Relaxed structures from a DFT study of a free-standing (111) film of 5 cation layers cut from brookite (Pbca) TiO2; indexed on a 9.2 × 5.4 × 5.1 Å cell, bare

They can include metastable forms, forms that only their symmetry keeps from distorting, and reference structures, such as a clean host or a free molecule. Many lattices were held, and may come from another functional. Learned potentials proposed many of the starting structures, and made any amorphous part.

A film (80 O and 40 Ti atoms), relaxed in r2SCAN+rVV10:
120
Lattice="7.4735 0 0 -3.5117 9.8966 0 0 0 31.8" pbc="T T F"
O 5.019 3.31 6.985
O 2.946 1.573 7.777
O 2.233 4.378 7.764
O 4.851 6.721 7.836
Ti -1.011 3 8.036
Ti 3.612 3.207 8.224
O -2.258 9.399 8.296
O -0.489 4.688 8.496
O 2.258 7.183 8.536
O 0.287 1.866 8.745
Ti 1.287 5.578 8.73
Ti 4.017 8.13 8.715
O -0.124 7.042 9.052
Ti 2.007 0.926 9.178
Ti -1.788 6.002 9.23
O 5.342 2.351 9.265
O 2.637 9.518 9.314
O 4.287 4.699 9.617
Ti 1.034 8.41 9.58
O 2.74 2.676 10.015
O -0.091 9.783 10.097
O 4.747 7.434 10.214
Ti 6.564 1.213 10.265
O 1.482 5.053 10.454
O 0.772 0.602 10.958
Ti 3.222 4.103 11.044
O -0.537 2.939 11.327
O -1.178 5.708 11.261
O 1.397 7.989 11.279
O 5.436 0.892 11.763
Ti 0.205 4.508 11.898
O 3.443 5.972 12.072
Ti -2.286 6.967 12.118
Ti 0.444 9.597 12.202
O 4.345 3.308 12.32
O -1.161 8.484 12.272
O 1.869 3.629 12.516
O 3.838 8.402 12.618
Ti -2.508 9.88 12.717
Ti 2.298 7.207 12.822
O 2.784 1.001 12.863
Ti 5.979 2.434 13.024
O 0.793 6.044 13.153
O -0.704 4.053 13.55
O -0.061 1.307 13.614
O 1.275 8.824 13.638
Ti 3.004 2.766 13.665
O -2.062 6.378 13.914
O 4.783 2.028 14.453
Ti -0.29 5.704 14.66
O 2.766 7.074 14.727
O -2.105 9.461 14.715
O 3.392 4.353 14.775
O 1.92 2.349 15.213
Ti 4.221 5.93 15.354
O -0.098 7.393 15.498
Ti 0.517 1.082 15.583
Ti 1.662 8.434 15.552
O 2.809 9.88 15.738
O 0.832 4.771 15.812
O -1.647 5.024 15.988
O 0.338 9.812 16.063
Ti 4.997 1.361 16.248
Ti -1.332 8.713 16.216
O -0.716 2.402 16.302
Ti 2.438 3.865 16.446
O 4.739 7.446 16.587
O 3.267 5.442 17.024
O 1.29 0.334 17.085
O 3.894 2.721 17.072
Ti -0.524 4.092 17.14
O 1.876 7.767 17.347
O 1.247 3.417 17.886
Ti 3.655 7.029 18.135
O 5.384 0.971 18.162
O -0.754 8.488 18.186
O -0.111 5.742 18.25
O 5.866 3.751 18.647
Ti 0.68 7.361 18.776
O 3.876 8.794 18.937
Ti 4.361 2.588 18.978
Ti -1.817 9.811 19.083
O 2.821 1.392 19.182
O 4.79 6.166 19.284
O 0.347 1.311 19.528
O 2.314 6.487 19.48
Ti 6.215 0.197 19.598
Ti 1.472 2.828 19.682
O 3.217 3.823 19.728
Ti -1.019 5.287 19.902
O 1.223 8.903 20.036
O 5.262 1.805 20.521
O 0.364 4.087 20.539
O -0.277 6.856 20.473
Ti 3.438 5.692 20.756
O -1.586 9.192 20.842
O 5.178 4.742 21.346
Ti 0.096 8.582 21.535
O 1.913 2.361 21.586
O 6.75 0.012 21.703
O 3.919 7.119 21.785
Ti 5.626 1.384 22.22
O 2.372 5.096 22.182
O 4.022 0.277 22.485
O 1.317 7.444 22.535
Ti 0.973 3.793 22.57
Ti -2.821 8.869 22.622
O -0.69 2.753 22.747
Ti 2.642 1.665 23.085
Ti 5.372 4.217 23.07
O -1.101 7.929 23.055
O 4.402 2.611 23.265
O -0.325 5.107 23.304
O 1.444 0.396 23.504
Ti 3.047 6.588 23.576
Ti 0.196 6.795 23.764
O 1.807 3.074 23.964
O 4.426 5.416 24.036
O 3.713 8.221 24.024
O 1.64 6.484 24.815
